Relaxed structures from a DFT study of Al(C2H5)3 adsorbed on Al-terminated θ-CuAl2(001) precovered with 4.1 C2H5 per nm²

They can include metastable forms and reference structures, such as a clean host or a free molecule. Learned potentials proposed many of the starting structures, and made any amorphous part.

A slab (Al65C18Cu24H45), relaxed in rev-vdW-DF2 with the first 48 atoms held:
152
Lattice="12.0884 0 0 0 12.0884 0 0 0 32.5" pbc="T T F"
Al 3.979 0.957 6
Al 10.023 0.957 6
Al 0.957 2.065 6
Al 7.001 2.065 6
Al 5.088 3.979 6
Al 11.132 3.979 6
Al 2.065 5.088 6
Al 8.11 5.088 6
Al 3.979 7.001 6
Al 10.023 7.001 6
Al 0.957 8.11 6
Al 7.001 8.11 6
Al 5.088 10.023 6
Al 11.132 10.023 6
Al 2.065 11.132 6
Al 8.11 11.132 6
Cu 0 0 7.218
Cu 6.044 0 7.218
Cu 3.022 3.022 7.218
Cu 9.066 3.022 7.218
Cu 0 6.044 7.218
Cu 6.044 6.044 7.218
Cu 3.022 9.066 7.218
Cu 9.066 9.066 7.218
Al 2.065 0.957 8.435
Al 8.11 0.957 8.435
Al 5.088 2.065 8.435
Al 11.132 2.065 8.435
Al 0.957 3.979 8.435
Al 7.001 3.979 8.435
Al 3.979 5.088 8.435
Al 10.023 5.088 8.435
Al 2.065 7.001 8.435
Al 8.11 7.001 8.435
Al 5.088 8.11 8.435
Al 11.132 8.11 8.435
Al 0.957 10.023 8.435
Al 7.001 10.023 8.435
Al 3.979 11.132 8.435
Al 10.023 11.132 8.435
Cu 0 0 9.653
Cu 6.044 0 9.653
Cu 3.022 3.022 9.653
Cu 9.066 3.022 9.653
Cu 0 6.044 9.653
Cu 6.044 6.044 9.653
Cu 3.022 9.066 9.653
Cu 9.066 9.066 9.653
Al 9.971 0.933 10.742
Al 0.907 2.1 10.752
Al 5.123 3.947 10.767
Al 11.067 4.018 10.836
Al 2.111 5.137 10.769
Al 0.928 8.132 10.766
Al 7.038 8.073 10.821
Al 5.126 9.976 10.761
Al 11.113 10.025 10.816
Al 8.088 11.132 10.806
Al 3.998 0.95 10.857
Al 7.035 2.037 10.869
Al 8.109 5.115 10.888
Al 4.024 7.041 10.895
Al 9.994 6.999 10.882
Al 2.059 11.105 10.857
Cu 3.062 2.987 12.1
Cu 3.019 9.055 12.133
Cu 9.061 9.073 12.149
Cu 0.002 12.013 12.119
Cu 6.066 0.062 12.176
Cu 9.038 3.055 12.16
Cu 12.014 6.02 12.151
Cu 6.049 6.081 12.174
Al 2.084 0.903 12.998
Al 11.142 1.968 13.028
Al 6.751 3.817 13.012
Al 0.99 3.881 12.998
Al 11.344 8.321 13.011
Al 6.796 9.952 13.026
Al 3.979 11.129 13.042
Al 9.813 11.345 13.006
Al 3.925 5.072 13.082
Al 2.041 6.951 13.055
Al 7.689 7.437 13.484
Al 7.92 1.198 13.566
Al 4.838 1.882 13.596
Al 10.496 4.566 13.582
Al 4.828 7.972 13.567
Al 1.185 10.177 13.57
C 8.023 7.121 15.426
C 4.402 7.935 15.544
H 2.248 1.448 15.59
C 8.001 1.359 15.575
C 4.429 1.742 15.575
C 10.402 4.657 15.586
H 8.28 6.065 15.591
H 3.307 7.834 15.65
H 10.047 7.953 15.65
C 1.265 10.444 15.568
H 2.751 3.141 15.743
H 11.98 0.054 15.761
H 9.02 1.745 15.769
H 4.684 0.721 15.91
H 7.307 2.132 15.94
H 9.409 4.282 15.89
H 10.448 5.715 15.887
H 7.03 7.254 15.89
H 4.456 10.102 15.863
H 11.182 10.563 15.871
H 2.167 11.009 15.856
C 3.018 2.111 16.032
H 0.421 4.228 16.035
H 4.831 7.019 15.988
H 8.753 9.112 15.971
H 1.384 9.432 15.998
H 8.517 11.366 15.992
H 5.158 2.41 16.068
H 11.472 2.794 16.069
C 9.038 8.054 16.089
C 0.012 11.113 16.142
H 6.784 11.711 16.136
C 7.788 0.039 16.317
C 11.501 3.87 16.308
C 4.885 9.179 16.294
H 5.981 9.288 16.251
H 2.897 2.033 17.127
H 9.136 7.858 17.171
H 0.038 11.175 17.244
H 7.904 0.149 17.409
H 11.409 3.964 17.403
H 4.595 9.164 17.359
H 1.646 3.593 18.99
H 1.033 1.974 19.364
C 1.141 2.995 19.766
H 0.126 3.41 19.87
H 1.345 6.346 20.044
H 2.909 2.573 20.972
C 1.909 3.029 21.097
C 1.188 6.362 21.139
H 0.959 8.556 21.241
H 0.102 6.18 21.253
H 2.608 7.987 21.547
C 1.545 7.746 21.706
H 1.41 2.373 21.836
Al 2.128 4.811 21.925
H 1.368 7.801 22.791
H 4.604 3.315 23.308
H 4.019 5.813 23.292
C 3.262 5.039 23.525
C 3.95 3.775 24.064
H 2.647 5.504 24.319
H 3.218 3.007 24.356
H 4.574 3.979 24.949
